Relaxed structures from a DFT study of Te on O's site in ZrO2 (P21/c)

They can include metastable forms and reference structures, such as a clean host or a free molecule. Learned potentials proposed many of the starting structures, and made any amorphous part.

A periodic cell (O95TeZr48, charge -1, net moment 1 μB), relaxed in HSE06:
144
Lattice="-4.2917 -10.4497 -5.2508 4.2917 -10.4497 5.2508 -11.1685 5.2249 5.2802" pbc="T T T"
Zr -3.427 -10.257 -3.723
O -4.898 -9.003 -2.678
O -4.499 -11.86 -2.469
O -4.507 -6.533 -2.491
O -2.591 -14.826 -1.801
O -2.64 -9.595 -1.817
O -7.893 -9.543 -1.811
O -2.676 -4.485 -1.805
Zr -6.079 -10.596 -1.459
Zr -6.052 -5.409 -1.506
Zr -3.788 -13.296 -1.093
Zr -3.806 -8.035 -1.098
Zr -9 -8.018 -1.039
O -7.256 -12.127 -0.85
O -2.064 -17.432 -0.828
O -2.077 -12.194 -0.795
O -12.357 -6.997 -0.801
O -2.054 -7.005 -0.818
O -7.247 -6.929 -0.791
O -0.147 -19.627 -0.146
O -5.388 -14.355 -0.135
O -0.23 -14.413 -0.095
O -5.403 -9.152 -0.101
O -0.226 -9.209 -0.117
O -10.545 -3.964 -0.106
O -5.34 -3.939 -0.102
O -10.54 -9.198 -0.009
O -4.931 -11.684 0.136
O -4.912 -6.483 0.132
O -10.086 -6.49 0.163
O -3.065 -13.911 0.824
O -8.21 -8.7 0.839
O -3.063 -8.728 0.805
O -13.344 -3.534 0.839
O -8.231 -3.501 0.819
O -2.955 -3.55 0.756
Zr -1.087 -2.731 0.999
Te -2.311 -0.427 1.039
Zr -1.407 -18.036 1.115
Zr -6.486 -12.828 1.092
Zr -1.326 -12.835 1.116
Zr -11.66 -7.633 1.147
Zr -6.491 -7.597 1.115
Zr -1.33 -7.645 1.114
Zr -11.644 -2.422 1.108
Zr -6.513 -2.387 1.093
Zr 0.895 -15.476 1.531
Zr -4.251 -15.432 1.536
Zr -4.253 -10.219 1.547
Zr 0.915 -10.229 1.531
Zr 1.006 -5.114 1.532
Zr -4.234 -4.989 1.524
Zr -9.405 -10.228 1.564
Zr -9.406 -5.006 1.552
Zr -4.705 0.446 1.575
O -2.467 -16.436 1.808
O -7.675 -11.321 1.822
O -2.525 -11.333 1.829
O -7.682 -6.1 1.843
O -2.52 -6.127 1.828
O -7.661 -0.848 1.821
O -12.85 -6.122 1.85
O -5.818 -14.302 2.503
O -0.633 -14.294 2.526
O -5.826 -9.09 2.513
O -0.666 -9.125 2.505
O -0.579 -3.996 2.508
O -10.968 -3.906 2.531
O -5.804 -3.871 2.508
O -10.973 -9.111 2.571
O -5.354 -6.553 2.749
O -6.144 1.486 2.715
O -5.316 -16.953 2.769
O -10.479 -11.804 2.783
O -5.367 -11.782 2.752
O -0.17 -11.786 2.762
O -10.516 -6.582 2.78
O -0.188 -6.6 2.75
O -10.512 -1.385 2.753
O -5.402 -1.325 2.771
O -8.626 -14.783 3.434
O -3.491 -14.773 3.447
O -3.516 -9.562 3.436
O 1.663 -9.572 3.445
O -3.462 -4.289 3.394
O -8.653 -9.577 3.468
O -8.641 -4.354 3.455
O -8.712 0.794 3.476
Zr -6.92 -15.895 3.74
Zr -6.926 -10.67 3.744
Zr -1.788 -10.682 3.725
Zr -12.088 -5.45 3.748
Zr -6.921 -5.451 3.741
Zr -1.777 -5.449 3.729
Zr -12.067 -0.283 3.702
Zr -12.031 -10.679 3.784
Zr -6.949 -0.216 3.792
Zr 0.571 -13.293 4.114
O 2.455 -12.535 4.057
Zr -4.684 -2.809 4.14
Zr -9.785 2.391 4.116
Zr -9.817 -13.302 4.179
Zr -4.697 -13.277 4.156
Zr -9.832 -8.055 4.196
Zr -4.693 -8.051 4.169
Zr 0.475 -8.042 4.176
Zr -9.831 -2.853 4.186
O -3.02 -12.179 4.439
O -8.098 -12.187 4.47
O -8.106 -6.97 4.458
O -3.018 -6.892 4.46
O -8.124 -1.753 4.486
O -6.263 -9.181 5.132
O -1.262 -9.106 5.078
O -6.238 -3.951 5.132
O -11.285 1.129 5.096
O -0.679 -6.407 5.346
O -10.948 -11.723 5.415
O -5.788 -11.718 5.384
O -0.781 -11.663 5.365
O -10.933 -6.502 5.411
O -5.797 -6.483 5.375
O -10.92 -1.335 5.411
O -5.784 -1.279 5.406
O -10.795 3.845 5.364
O -3.912 -3.478 6.031
O -9.089 -8.704 6.114
O -3.962 -8.695 6.074
O 0.988 -8.363 6.146
O -9.075 -3.488 6.09
O -9.07 1.703 6.098
Zr -7.363 -7.609 6.389
Zr -2.214 -7.564 6.357
Zr -7.324 -2.434 6.371
Zr -5.108 -10.228 6.777
Zr -5.103 -5 6.781
O -8.49 -6.027 7.034
O -8.537 -11.353 7.067
O -3.381 -6.057 7.096
O -8.478 -0.914 7.116
O -6.68 -9.119 7.743
O -6.66 -3.897 7.768
O -6.166 -6.572 7.981
Zr -7.783 -5.489 9.007

A periodic cell (O95TeZr48, charge +7, net moment 1 μB), relaxed in HSE06:
144
Lattice="-4.2917 -10.4497 -5.2508 4.2917 -10.4497 5.2508 -11.1685 5.2249 5.2802" pbc="T T T"
Zr -3.405 -10.219 -3.71
O -4.99 -9.077 -2.702
O -4.524 -6.514 -2.559
O -4.465 -11.82 -2.516
Zr -8.249 -7.889 -2.427
O -2.451 -14.571 -2.018
O -7.762 -9.703 -1.817
O -2.686 -9.592 -1.767
O -2.669 -4.359 -1.816
Zr -5.977 -5.246 -1.554
Zr -6.051 -10.697 -1.519
Zr -3.902 -13.271 -1.077
O -1.983 -12.285 -1.07
Zr -3.835 -8.045 -1.102
O -7.258 -12.19 -0.752
O -2.138 -6.954 -0.806
O -2.192 -17.277 -0.618
O -7.824 -7.199 -0.556
O -0.262 -19.611 -0.083
O -5.389 -14.417 -0.099
O -0.219 -14.41 -0.1
O -5.418 -9.18 -0.076
O -10.209 -9.14 -0.115
O -0.218 -9.109 -0.099
O -0.255 -3.981 -0.128
O -5.365 -3.923 -0.092
O -10.521 -3.794 -0.097
O -5.118 -6.479 0.032
O -4.895 -11.751 0.105
O -10.364 -6.215 0.071
O -2.976 -14.031 0.69
Te -9.267 -7.661 0.653
O -3.116 -8.682 0.8
O -8.181 -3.506 0.799
O -3.032 -3.504 0.806
O -13.415 -3.431 0.895
Zr -1.223 -18.079 1.087
Zr -6.513 -12.828 1.092
Zr -1.279 -12.84 1.073
Zr -1.38 -7.627 1.111
Zr -6.508 -2.379 1.144
Zr -1.309 -2.415 1.101
Zr -11.678 -2.333 1.122
O -7.99 -8.991 1.184
Zr -6.314 -7.715 1.196
Zr -4.255 -15.393 1.475
Zr 0.935 -15.436 1.52
Zr -4.204 -10.259 1.544
Zr 0.914 -10.212 1.549
Zr 0.878 -5.078 1.507
Zr -4.247 -4.955 1.538
Zr -4.241 0.002 1.45
Zr -9.494 -4.776 1.581
O -2.508 -11.367 1.741
Zr -9.415 -10.491 1.685
O -8.011 -6.345 1.74
O -12.847 -5.992 1.783
O -2.473 -0.914 1.811
O -2.588 -6.131 1.852
O -7.682 -0.872 1.931
O -7.713 -11.464 1.958
O -2.699 -16.82 2.118
Zr -12.438 -7.872 2.28
O -5.665 1.397 2.326
O -5.797 -14.304 2.502
O -0.7 -14.326 2.515
O -0.653 -9.09 2.485
O -5.845 -3.889 2.53
O -0.612 -3.913 2.541
O -5.393 -16.897 2.65
O -10.933 -9.225 2.59
O -5.757 -9.125 2.58
O -11.013 -3.819 2.574
O -5.336 -11.78 2.744
O -0.186 -11.797 2.746
O -5.473 -6.549 2.726
O -10.542 -11.865 2.813
O -0.219 -6.551 2.754
O -10.506 -1.305 2.78
O -5.346 -1.333 2.758
O -10.647 -6.634 2.866
O -3.464 -14.741 3.382
O -3.434 -9.535 3.385
O -8.623 -4.263 3.394
O -3.494 -4.302 3.401
O -8.505 1.121 3.411
O 1.677 -9.503 3.487
Zr -6.821 -15.663 3.626
O -8.658 -14.889 3.556
O -8.679 -9.667 3.613
Zr -1.747 -10.652 3.697
Zr -1.808 -5.45 3.718
Zr -6.885 -0.143 3.739
Zr -12.058 -10.747 3.815
Zr -6.905 -10.667 3.81
Zr -6.937 -5.398 3.804
Zr -12.058 -5.28 3.811
Zr -12.129 -0.242 3.752
Zr -9.983 2.324 4.146
Zr -9.795 -13.318 4.224
Zr 0.525 -13.251 4.159
Zr -4.631 -13.178 4.167
Zr -9.766 -8.07 4.249
Zr -4.69 -8.083 4.179
Zr 0.43 -8.038 4.158
Zr -4.685 -2.849 4.191
Zr -9.811 -2.739 4.215
O -8.098 -12.209 4.492
O 2.222 -12.174 4.466
O -2.966 -12.11 4.508
O -8.115 -6.905 4.498
O -3.04 -6.879 4.508
O -8.142 -1.572 4.537
O -1.02 -9.241 5.058
O -6.263 -9.142 5.189
O -6.268 -3.957 5.159
O -0.64 -11.797 5.354
O -10.916 -11.725 5.386
O -5.767 -11.656 5.398
O -5.786 -6.473 5.399
O -0.663 -6.507 5.385
O -10.987 -6.429 5.434
O -10.973 -1.267 5.402
O -5.809 -1.292 5.418
O -10.89 3.942 5.384
O -3.893 -8.802 5.979
O -9.049 -3.507 6.044
O -9.091 1.749 5.985
O -3.898 -3.584 6.085
O -9.102 -8.63 6.161
O 1.156 -8.66 6.266
Zr -2.313 -7.599 6.33
Zr -7.35 -7.589 6.4
Zr -7.385 -2.42 6.387
Zr -5.108 -10.217 6.821
Zr -5.141 -5.041 6.827
O -8.535 -11.273 7.085
O -8.527 -6.061 7.13
O -8.598 -0.956 7.212
O -3.514 -6.273 7.327
O -6.679 -9.121 7.821
O -6.641 -3.91 7.803
O -6.223 -6.603 8.042
Zr -7.791 -5.426 9.009

A periodic cell (O95TeZr48, charge +8), relaxed in HSE06:
144
Lattice="-4.2917 -10.4497 -5.2508 4.2917 -10.4497 5.2508 -11.1685 5.2249 5.2802" pbc="T T T"
Zr -3.403 -10.253 -3.733
O -4.971 -9.093 -2.71
O -4.531 -6.517 -2.576
O -4.442 -11.838 -2.544
Zr -8.269 -7.905 -2.354
O -2.462 -14.601 -2.032
O -7.776 -9.753 -1.81
O -2.686 -4.4 -1.817
O -2.742 -9.637 -1.714
Zr -5.974 -5.225 -1.57
Zr -6.039 -10.712 -1.546
Zr -3.895 -13.288 -1.095
O -1.931 -12.332 -1.124
Zr -3.875 -8.012 -1.102
O -2.139 -6.992 -0.852
O -7.234 -12.223 -0.798
O -2.216 -17.303 -0.603
O -7.817 -7.361 -0.461
O -0.269 -19.644 -0.083
O -0.219 -14.453 -0.061
O -5.386 -14.415 -0.114
O -5.465 -9.184 -0.08
O -0.249 -9.115 -0.11
O -0.263 -3.998 -0.147
O -5.363 -3.91 -0.101
O -5.125 -6.481 0.012
O -10.247 -6.133 0.028
O -4.883 -11.748 0.073
O -10.237 -8.946 0.159
O -2.969 -14.028 0.685
O -3.166 -8.643 0.801
Te -9.278 -7.484 0.825
O -3.043 -3.486 0.797
O -8.168 -3.39 0.78
O -13.419 -3.454 0.907
Zr -1.254 -12.849 1.021
Zr -1.244 -18.104 1.09
Zr -6.518 -12.811 1.068
Zr -1.401 -7.633 1.099
Zr -6.457 -2.353 1.109
Zr -1.305 -2.433 1.078
Zr -11.691 -2.346 1.088
Zr -6.313 -7.734 1.195
Zr -4.224 0.011 1.444
Zr 0.927 -15.464 1.513
Zr -4.252 -15.408 1.46
Zr -4.2 -10.269 1.521
Zr 0.914 -10.226 1.501
Zr 0.857 -5.111 1.502
Zr -4.253 -4.952 1.524
Zr -9.445 -4.648 1.526
O -7.985 -6.185 1.626
O -2.474 -11.341 1.669
Zr -9.446 -10.475 1.714
O -8.178 -8.718 1.665
O -2.584 -6.11 1.823
O -12.767 -6 1.832
O -2.443 -0.896 1.765
O -7.658 -11.322 1.862
O -7.665 -0.852 1.922
O -2.712 -16.847 2.159
Zr -12.432 -7.949 2.221
O -10.325 -6.954 2.408
O -5.684 1.387 2.374
O -5.796 -14.302 2.467
O -0.701 -14.316 2.51
O -0.653 -9.093 2.464
O -5.853 -3.883 2.509
O -0.619 -3.923 2.526
O -5.39 -16.907 2.633
O -5.757 -9.142 2.57
O -11.032 -3.86 2.563
O -5.327 -11.787 2.709
O -0.158 -11.801 2.667
O -10.976 -9.303 2.695
O -5.484 -6.553 2.7
O -0.23 -6.563 2.74
O -5.334 -1.338 2.726
O -10.541 -11.897 2.784
O -10.506 -1.329 2.752
O -3.477 -14.755 3.388
O -3.431 -9.551 3.366
O -3.518 -4.317 3.405
O -8.628 -4.247 3.388
O -8.499 1.134 3.404
O 1.659 -9.528 3.473
Zr -6.811 -15.645 3.589
O -8.678 -14.948 3.57
Zr -1.724 -10.639 3.653
Zr -1.815 -5.448 3.708
Zr -12.131 -0.256 3.727
Zr -6.899 -0.136 3.698
Zr -12.066 -10.784 3.823
Zr -6.902 -10.674 3.802
O -8.765 -9.873 3.787
Zr -6.939 -5.385 3.785
Zr -12.16 -5.234 3.793
Zr 0.54 -13.25 4.128
Zr -4.61 -13.147 4.124
Zr 0.421 -8.044 4.146
Zr -10.001 2.316 4.119
Zr -9.8 -13.344 4.209
Zr -4.682 -8.087 4.158
Zr -4.684 -2.838 4.169
Zr -9.825 -2.738 4.212
Zr -9.719 -8.18 4.268
O -8.055 -12.309 4.423
O 2.263 -12.215 4.415
O -8.097 -6.956 4.423
O -2.928 -12.099 4.458
O -3.031 -6.899 4.478
O -8.155 -1.567 4.518
O -6.209 -14.203 5.12
O -1.037 -9.229 5.06
O -6.271 -3.932 5.14
O -6.268 -9.136 5.169
O -0.599 -11.775 5.307
O -10.947 -6.445 5.271
O -10.923 -11.77 5.374
O -5.763 -11.637 5.368
O -5.791 -6.454 5.37
O -0.668 -6.499 5.362
O -10.994 -1.279 5.384
O -5.824 -1.198 5.383
O -10.854 3.926 5.37
O -3.903 -8.792 5.97
O -9.062 -3.496 6.033
O -9.106 1.718 5.968
O -3.928 -3.523 6.106
O -9.107 -8.614 6.187
O 1.13 -8.655 6.298
Zr -2.298 -7.609 6.311
Zr -7.339 -7.587 6.375
Zr -7.387 -2.412 6.358
Zr -5.111 -10.218 6.797
Zr -5.141 -5.039 6.81
O -8.522 -11.266 7.036
O -8.512 -6.039 7.072
O -8.61 -0.979 7.213
O -3.487 -6.235 7.266
O -6.681 -9.134 7.8
O -6.645 -3.919 7.791
O -6.224 -6.615 8.01
Zr -7.797 -5.424 8.977

A periodic cell (O95TeZr48, charge +5, net moment 1 μB), relaxed in HSE06:
144
Lattice="-4.2917 -10.4497 -5.2508 4.2917 -10.4497 5.2508 -11.1685 5.2249 5.2802" pbc="T T T"
Zr -3.419 -10.202 -3.715
O -4.994 -9.065 -2.718
O -4.469 -11.809 -2.532
O -4.524 -6.527 -2.543
Zr -8.136 -7.788 -2.356
O -2.458 -14.571 -2.01
O -7.767 -9.666 -1.788
O -2.691 -9.57 -1.767
O -2.644 -4.351 -1.833
Zr -6.053 -10.683 -1.526
Zr -6.013 -5.371 -1.491
Zr -3.908 -13.262 -1.089
O -1.967 -12.287 -1.095
Zr -3.852 -8.027 -1.065
O -7.227 -12.214 -0.81
O -7.194 -6.965 -0.79
O -2.114 -6.959 -0.816
O -2.152 -17.334 -0.7
O -11.677 -6.989 -0.639
O -0.229 -3.956 -0.16
O -0.269 -19.601 -0.103
O -5.396 -14.401 -0.112
O -0.215 -14.415 -0.085
O -5.432 -9.189 -0.083
O -0.225 -9.117 -0.087
O -10.442 -4.208 -0.081
O -5.374 -3.949 -0.102
Te -9.89 -7.647 0.01
O -4.893 -11.741 0.095
O -10.635 -9.363 0.072
O -4.935 -6.481 0.135
O -2.99 -13.987 0.68
O -3.094 -8.698 0.814
O -8.213 -3.488 0.83
O -3.041 -3.492 0.806
O -13.41 -3.449 0.846
O -8.402 -8.624 1.032
Zr -1.225 -18.066 1.066
Zr -6.517 -12.815 1.091
Zr -1.281 -12.849 1.085
Zr -6.493 -7.633 1.141
Zr -1.377 -7.627 1.109
Zr -11.683 -2.374 1.132
Zr -6.504 -2.414 1.107
Zr -1.321 -2.402 1.072
Zr -4.269 -15.36 1.477
Zr 0.92 -15.423 1.529
Zr -4.253 -10.241 1.53
Zr 0.861 -5.069 1.501
Zr -4.238 -4.991 1.537
Zr -4.273 0.052 1.479
Zr -9.404 -10.358 1.649
Zr 0.916 -10.214 1.553
O -2.511 -11.349 1.728
Zr -9.378 -4.919 1.694
O -7.65 -11.299 1.824
O -7.75 -6.118 1.822
O -2.517 -6.088 1.824
O -12.855 -5.956 1.823
O -2.484 -0.874 1.783
O -7.677 -0.889 1.861
O -2.667 -16.73 1.958
Zr -12.45 -7.848 2.256
O -5.676 1.42 2.412
O -5.813 -14.28 2.494
O -0.678 -14.318 2.508
O -5.848 -9.114 2.531
O -0.663 -9.096 2.503
O -5.818 -3.882 2.522
O -0.622 -3.904 2.531
O -10.989 -3.823 2.583
O -5.353 -16.868 2.651
O -5.341 -11.795 2.749
O -0.194 -11.793 2.743
O -10.945 -9.162 2.661
O -5.396 -6.583 2.729
O -5.346 -1.342 2.736
O -10.524 -11.814 2.792
O -10.605 -6.578 2.816
O -0.188 -6.563 2.752
O -10.507 -1.307 2.779
O -3.456 -14.748 3.37
O -3.496 -9.589 3.395
O -8.56 0.997 3.403
O -8.743 -14.867 3.46
O 1.658 -9.541 3.501
O -3.507 -4.362 3.453
O -8.624 -4.272 3.458
Zr -6.989 -15.729 3.552
O -8.656 -9.664 3.556
Zr -1.777 -10.679 3.688
Zr -1.802 -5.462 3.722
Zr -6.897 -5.445 3.739
Zr -12.105 -0.226 3.745
Zr -6.912 -0.234 3.71
Zr -12.054 -10.725 3.795
Zr -6.891 -10.689 3.77
Zr -12.069 -5.266 3.799
Zr -4.699 -8.092 4.137
Zr -9.864 2.355 4.142
Zr -9.827 -13.289 4.184
Zr -4.653 -13.285 4.179
Zr 0.496 -13.269 4.151
Zr -9.765 -8.062 4.217
Zr 0.428 -8.043 4.156
Zr -9.837 -2.755 4.214
Zr -4.677 -2.841 4.18
O -8.052 -12.292 4.419
O 2.218 -12.187 4.441
O -2.969 -6.995 4.409
O -2.969 -12.179 4.453
O -8.102 -6.937 4.471
O -8.132 -1.642 4.5
O -1.05 -9.234 5.087
O -6.264 -3.972 5.144
O -6.25 -9.21 5.17
O -0.646 -11.775 5.346
O -5.792 -11.772 5.402
O -10.907 -11.716 5.379
O -5.788 -6.506 5.362
O -0.654 -6.491 5.363
O -10.973 -6.439 5.421
O -10.966 -1.261 5.394
O -5.773 -1.323 5.398
O -10.893 3.97 5.37
O -3.915 -8.775 6.006
O -9.158 1.75 6.029
O -9.077 -8.664 6.123
O -9.073 -3.481 6.076
O -3.932 -3.499 6.099
O 1.142 -8.623 6.286
Zr -2.276 -7.633 6.301
Zr -7.34 -7.607 6.387
Zr -7.371 -2.397 6.376
Zr -5.185 -5.012 6.746
Zr -5.115 -10.245 6.797
O -8.526 -11.311 7.064
O -8.516 -6.077 7.114
O -3.466 -6.142 7.053
O -8.569 -0.905 7.163
O -6.656 -9.098 7.803
O -6.699 -3.876 7.781
O -6.183 -6.584 8.018
Zr -7.783 -5.439 9.001

A periodic cell (O95TeZr48, charge +4), relaxed in HSE06:
144
Lattice="-4.2917 -10.4497 -5.2508 4.2917 -10.4497 5.2508 -11.1685 5.2249 5.2802" pbc="T T T"
Zr -3.405 -10.197 -3.712
O -4.985 -9.064 -2.717
O -4.455 -11.808 -2.535
O -4.53 -6.525 -2.535
Zr -8.2 -7.79 -2.275
O -2.439 -14.56 -2.004
O -7.771 -9.68 -1.786
O -2.687 -9.559 -1.766
O -2.63 -4.345 -1.819
Zr -6.048 -10.682 -1.535
Zr -6.016 -5.376 -1.487
Zr -3.896 -13.26 -1.089
O -1.964 -12.274 -1.077
Zr -3.837 -8.018 -1.057
O -11.943 -7.055 -0.88
O -7.21 -12.221 -0.825
O -7.198 -6.94 -0.763
O -2.097 -6.942 -0.813
O -2.154 -17.328 -0.697
O -0.269 -19.592 -0.097
O -5.391 -14.396 -0.121
O -0.208 -14.41 -0.068
O -5.426 -9.184 -0.084
O -0.21 -9.103 -0.077
O -10.447 -4.281 -0.103
O -5.367 -3.953 -0.098
O -0.178 -3.934 -0.149
Te -9.955 -7.664 0.014
O -4.884 -11.736 0.095
O -10.681 -9.417 0.079
O -4.932 -6.483 0.141
O -2.986 -13.989 0.68
O -3.081 -8.696 0.82
O -8.234 -3.517 0.832
O -3.031 -3.488 0.815
O -13.404 -3.448 0.841
O -8.42 -8.615 1.003
Zr -1.254 -18.067 1.083
Zr -6.513 -12.815 1.09
Zr -1.282 -12.849 1.106
Zr -6.508 -7.634 1.14
Zr -1.359 -7.614 1.105
Zr -11.689 -2.363 1.144
Zr -6.521 -2.43 1.103
Zr -1.292 -2.402 1.059
Zr -4.276 -15.368 1.468
Zr 0.925 -15.424 1.543
Zr -4.254 -10.238 1.531
Zr -4.236 -4.991 1.538
Zr 0.881 -5.044 1.489
Zr -4.267 0.06 1.475
Zr -9.401 -10.342 1.642
Zr 0.927 -10.21 1.574
O -2.512 -11.346 1.737
Zr -9.421 -4.97 1.69
O -7.644 -11.289 1.817
O -7.765 -6.133 1.842
O -2.509 -6.079 1.814
O -12.825 -5.943 1.826
O -7.67 -0.9 1.838
O -2.469 -0.869 1.774
O -2.69 -16.745 1.985
Zr -12.4 -7.825 2.277
O -5.703 1.388 2.396
O -5.81 -14.28 2.482
O -0.671 -14.319 2.521
O -5.848 -9.113 2.526
O -0.659 -9.095 2.506
O -5.822 -3.89 2.519
O -0.609 -3.903 2.531
O -5.388 -16.871 2.567
O -10.993 -3.82 2.581
O -10.921 -9.157 2.687
O -5.399 -6.584 2.727
O -0.176 -6.562 2.732
O -5.336 -1.357 2.731
O -10.517 -11.804 2.799
O -5.341 -11.797 2.75
O -0.197 -11.794 2.77
O -10.502 -1.305 2.781
O -10.608 -6.543 2.941
O -8.725 -14.826 3.423
O -3.459 -14.756 3.364
O -3.509 -9.604 3.409
O -8.574 0.913 3.415
Zr -7.021 -15.783 3.525
O 1.666 -9.542 3.514
O -3.509 -4.375 3.457
O -8.637 -4.29 3.456
O -8.637 -9.65 3.553
Zr -1.785 -10.688 3.699
Zr -1.792 -5.462 3.71
Zr -6.907 -5.446 3.736
Zr -6.886 -0.245 3.706
Zr -12.048 -10.719 3.803
Zr -6.889 -10.692 3.769
Zr -12.064 -5.258 3.838
Zr -12.063 -0.187 3.76
Zr -4.701 -8.087 4.137
Zr -9.694 2.422 4.147
Zr -9.831 -13.283 4.185
Zr -4.669 -13.315 4.179
Zr 0.503 -13.267 4.165
Zr -9.751 -8.059 4.244
Zr 0.428 -8.039 4.153
Zr -9.819 -2.76 4.206
Zr -4.669 -2.838 4.175
O -8.061 -12.276 4.431
O -2.975 -12.206 4.445
O 2.226 -12.183 4.446
O -2.951 -7.023 4.374
O -8.094 -6.937 4.492
O -8.109 -1.672 4.49
O -1.055 -9.232 5.08
O -6.265 -3.973 5.139
O -6.243 -9.22 5.167
O -0.648 -6.481 5.319
O -5.795 -11.793 5.405
O -0.656 -11.776 5.352
O -10.916 -11.714 5.395
O -5.785 -6.508 5.356
O -5.757 -1.336 5.4
O -10.945 -1.248 5.39
O -10.877 3.993 5.371
O -10.982 -6.43 5.48
O -3.928 -8.749 6.028
O -9.064 -8.667 6.142
O -9.065 -3.481 6.082
O -3.939 -3.467 6.088
O -9.122 1.778 6.057
O 1.117 -8.612 6.297
Zr -2.266 -7.63 6.281
Zr -7.317 -7.609 6.407
Zr -7.365 -2.391 6.377
Zr -5.184 -4.996 6.727
Zr -5.11 -10.252 6.798
O -3.45 -6.077 6.946
O -8.517 -11.301 7.076
O -8.505 -6.082 7.129
O -8.555 -0.895 7.162
O -6.62 -9.078 7.802
O -6.705 -3.864 7.786
O -6.153 -6.557 8.016
Zr -7.762 -5.44 9.009

A periodic cell (O95TeZr48, charge +5, net moment 1 μB), relaxed in HSE06:
144
Lattice="-4.2917 -10.4497 -5.2508 4.2917 -10.4497 5.2508 -11.1685 5.2249 5.2802" pbc="T T T"
Zr -3.42 -10.251 -3.733
O -4.89 -9.04 -2.807
O -4.518 -6.488 -2.539
O -4.487 -11.762 -2.419
O -2.573 -14.743 -1.86
O -7.775 -9.498 -1.868
O -2.614 -4.346 -1.84
O -2.661 -9.603 -1.673
Zr -6.165 -10.658 -1.569
Zr -6.084 -5.42 -1.512
Zr -3.833 -7.84 -1.175
Zr -3.865 -13.399 -1.132
Zr -8.98 -8.023 -1.076
O -2.094 -17.377 -0.822
O -7.332 -12.131 -0.794
O -12.422 -6.921 -0.761
O -2.069 -6.932 -0.816
O -2.205 -12.001 -0.684
O -7.23 -6.963 -0.75
O -5.21 -9.248 -0.275
O -0.242 -19.639 -0.136
O -5.401 -14.444 -0.119
O -0.256 -14.367 -0.121
O -10.499 -9.187 -0.087
O -0.229 -9.191 -0.124
O -10.523 -3.998 -0.055
O -0.231 -3.951 -0.105
O -5.378 -3.95 -0.112
O -4.939 -11.838 0.144
Zr -3.399 -10.476 0.053
O -10.073 -6.532 0.149
O -4.908 -6.506 0.11
O -3.033 -13.957 0.78
O -8.108 -8.838 0.792
O -3.006 -8.682 0.804
O -8.15 -3.55 0.828
O -3.051 -3.51 0.798
O -13.371 -3.544 0.885
Zr -6.614 -12.945 0.997
Zr -1.356 -18.048 1.079
Zr -1.286 -12.937 1.11
Zr -11.666 -7.634 1.116
Zr -6.465 -7.639 1.09
Zr -1.307 -7.591 1.098
Zr -6.449 -2.37 1.121
Zr -1.348 -2.401 1.1
Zr -11.665 -2.423 1.152
Zr 0.924 -15.467 1.517
Zr -9.414 -10.229 1.511
Zr 0.922 -10.205 1.516
Zr -9.374 -5.06 1.541
Zr -4.235 -4.997 1.546
Zr 0.926 -5.01 1.506
Zr -4.246 0.27 1.528
Zr -4.242 -15.441 1.557
O -2.56 -16.555 1.845
O -7.673 -6.182 1.832
O -2.534 -6.117 1.833
O -7.674 -0.881 1.816
O -2.527 -0.865 1.808
O -2.586 -11.272 1.856
O -12.838 -6.135 1.923
O -7.363 -11.368 2.051
O -0.657 -14.338 2.509
O -10.954 -9.112 2.495
O -0.677 -9.115 2.521
O -10.963 -3.908 2.54
O -5.83 -3.874 2.509
O -0.656 -3.887 2.513
O -5.809 1.394 2.535
O -5.709 -14.03 2.551
Te -4.519 -10.647 2.577
O -0.224 -11.816 2.716
O -5.797 -9.156 2.705
O -10.463 -6.58 2.746
O -0.197 -6.556 2.74
O -10.494 -1.357 2.74
O -5.36 -1.327 2.734
O -5.371 -16.937 2.785
O -10.464 -11.795 2.753
O -5.372 -6.588 2.764
O -8.636 -14.738 3.441
O -8.737 -9.557 3.44
O 1.635 -9.567 3.42
O -8.657 -4.369 3.43
O -3.493 -4.323 3.423
O -3.49 -14.81 3.46
O -8.641 0.882 3.454
Zr -12.05 -10.676 3.723
O -3.453 -9.565 3.663
Zr -1.788 -5.471 3.714
Zr -11.913 -5.419 3.674
Zr -6.953 -5.447 3.739
Zr -12.04 -0.2 3.744
Zr -6.923 -0.205 3.733
Zr -6.977 -15.898 3.777
Zr -1.582 -10.656 3.801
Zr -7.196 -10.609 3.971
Zr -4.751 -2.847 4.121
Zr -9.889 -13.305 4.194
Zr 0.51 -13.32 4.154
Zr -9.848 -8.015 4.196
Zr 0.491 -8.018 4.155
Zr -9.799 -2.81 4.178
Zr -9.849 2.39 4.182
Zr -4.629 -13.367 4.32
Zr -4.732 -7.906 4.316
O -2.977 -12.129 4.409
O 2.193 -12.189 4.457
O -8.112 -6.965 4.486
O -2.975 -6.943 4.489
O -8.08 -1.735 4.454
O -8.213 -12.175 4.583
O -6.277 -3.966 5.14
O -6.269 -9.169 5.238
O -1.081 -9.172 5.16
O -5.794 -11.74 5.316
O -10.947 -11.703 5.384
O -0.61 -11.711 5.366
O -10.963 -6.506 5.358
O -5.811 -6.484 5.418
O -0.637 -6.491 5.39
O -10.911 -1.264 5.379
O -5.757 -1.267 5.391
O -10.951 3.954 5.43
O 1.244 -8.71 6.031
O -3.981 -3.517 6.021
O -9.061 1.714 6.049
O -9.065 -8.751 6.054
O -3.948 -8.644 6.148
O -9.072 -3.488 6.067
Zr -7.386 -7.618 6.422
Zr -2.198 -7.574 6.403
Zr -7.345 -2.393 6.37
Zr -5.095 -10.218 6.821
Zr -5.156 -5.005 6.836
O -8.536 -11.344 7.109
O -8.577 -6.12 7.111
O -3.381 -6.045 7.108
O -8.525 -0.888 7.097
O -6.679 -9.101 7.816
O -6.699 -3.879 7.785
O -6.236 -6.555 8.037
Zr -7.819 -5.443 9.015
